Relaxed structures: RaMn2Bi2

In RaMn2Bi2, every Mn atom was replaced by Cr, Fe or Ni. Each began in the structure of RaMn2Bi2, and the atoms and the lattice relaxed within its symmetry.

RaFe2Bi2 (I4/mmm), held on the lattice of RaMn2Bi2, spin-polarized, relaxed in PBEsol (VASP) (doubtful):
{"group": "I4/mmm", "cell": {"a": 4.615, "c": 13.369}, "sites": [["Bi", "4e", 0, 0, 0.3577], ["Fe", "4d", 0, 0.5, 0.25], ["Ra", "2a", 0, 0, 0]]}
